Relaxed surfaces of HgCdO2 (C2/m)

Miller indices refer to the conventional cell with roughly a = 6.1 Å, b = 3.5 Å, c = 6.4 Å, beta = 104.0°. A slab's termination, or an adsorbate's site, needn't be the most stable one. Unless it was free, the lattice is the bulk crystal's, which may come from another functional.

A (100) slab (6 Cd, 6 Hg and 12 O atoms), relaxed in r2SCAN:
24
Lattice="3.4726 0 0 0 6.241 0 0 0 30.843" pbc="T T F"
O 0 1.774 7.255
Hg 0 6.179 7.949
Cd 1.736 2.924 8.03
O 0 4.316 8.64
O 1.736 2.333 10.236
Cd 0 3.647 10.937
Hg 1.736 0.515 10.997
O 1.736 4.926 11.739
O 0 2.836 13.142
Hg 0 1.025 13.939
Cd 1.736 4.135 13.934
O 0 5.447 14.724
O 1.736 3.34 16.119
Hg 1.736 1.521 16.904
Cd 0 4.652 16.909
O 1.736 5.951 17.701
O 0 3.861 19.104
Hg 0 2.031 19.846
Cd 1.736 5.14 19.906
O 0 0.213 20.607
O 1.736 4.471 22.203
Cd 0 5.863 22.813
Hg 1.736 2.608 22.894
O 1.736 0.772 23.588
